Relaxed crystal structures

Sb3AsS6 (Pmc21), relaxed in r2SCAN+D4:
{"group": "Pmc2_1", "cell": {"a": 3.763, "b": 11.089, "c": 11.621}, "sites": [["Sb", "2a", 0, 0.0828, 0], ["Sb", "2a", 0, 0.2868, 0.3195], ["Sb", "2b", 0.5, 0.2238, 0.6095], ["As", "2b", 0.5, 0.4287, 0.9135], ["S", "2a", 0, 0.064, 0.6673], ["S", "2a", 0, 0.3142, 0.8438], ["S", "2a", 0, 0.3835, 0.5098], ["S", "2b", 0.5, 0.1335, 0.4152], ["S", "2b", 0.5, 0.1962, 0.0935], ["S", "2b", 0.5, 0.4497, 0.2566]]}

BiSb3S6 (Pmc21), relaxed in r2SCAN+D4:
{"group": "Pmc2_1", "cell": {"a": 3.89, "b": 11.171, "c": 11.473}, "sites": [["Sb", "2a", 0, 0.0755, 0], ["Sb", "2a", 0, 0.2868, 0.3275], ["Sb", "2b", 0.5, 0.2116, 0.6245], ["Bi", "2b", 0.5, 0.4182, 0.9592], ["S", "2a", 0, 0.0583, 0.6798], ["S", "2a", 0, 0.3046, 0.8533], ["S", "2a", 0, 0.3725, 0.5255], ["S", "2b", 0.5, 0.1262, 0.4272], ["S", "2b", 0.5, 0.1852, 0.099], ["S", "2b", 0.5, 0.4381, 0.2707]]}

LaSb3Se6 (Pmc21), relaxed in r2SCAN+D4:
{"group": "Pmc2_1", "cell": {"a": 4.134, "b": 11.684, "c": 11.654}, "sites": [["Sb", "2a", 0, 0.1055, 0], ["Sb", "2a", 0, 0.2908, 0.3574], ["Sb", "2b", 0.5, 0.1906, 0.6572], ["La", "2b", 0.5, 0.4253, 1.0205], ["Se", "2a", 0, 0.0472, 0.7083], ["Se", "2a", 0, 0.3064, 0.8863], ["Se", "2a", 0, 0.3826, 0.5605], ["Se", "2b", 0.5, 0.1292, 0.4436], ["Se", "2b", 0.5, 0.1825, 0.1273], ["Se", "2b", 0.5, 0.444, 0.2897]]}

Li6LaSb3 (R-3m), relaxed in r2SCAN+D4:
{"group": "R-3m", "cell": {"a": 4.616, "c": 33.728}, "sites": [["La", "3a", 0, 0, 0], ["Sb", "3b", 0, 0, 0.5], ["Sb", "6c", 0, 0, 0.276], ["Li", "6c", 0, 0, 0.1089], ["Li", "6c", 0, 0, 0.4148], ["Li", "6c", 0, 0, 0.1926]]}

Li6AcSb3 (R-3m), relaxed in r2SCAN+D4:
{"group": "R-3m", "cell": {"a": 4.656, "c": 34.377}, "sites": [["Ac", "3a", 0, 0, 0], ["Sb", "3b", 0, 0, 0.5], ["Sb", "6c", 0, 0, 0.2735], ["Li", "6c", 0, 0, 0.1096], ["Li", "6c", 0, 0, 0.4167], ["Li", "6c", 0, 0, 0.1919]]}

YSb3Se6 (R3m), relaxed in r2SCAN+D4:
{"group": "R3m", "cell": {"a": 4.058, "c": 58.15}, "sites": [["Se", "3a", 0, 0, 0], ["Se", "3a", 0, 0, 0.4998], ["Y", "3a", 0, 0, 0.1982], ["Sb", "3a", 0, 0, 0.6983], ["Sb", "3a", 0, 0, 0.3006], ["Sb", "3a", 0, 0, 0.7994], ["Se", "3a", 0, 0, 0.107], ["Se", "3a", 0, 0, 0.6079], ["Se", "3a", 0, 0, 0.3915], ["Se", "3a", 0, 0, 0.8893]]}
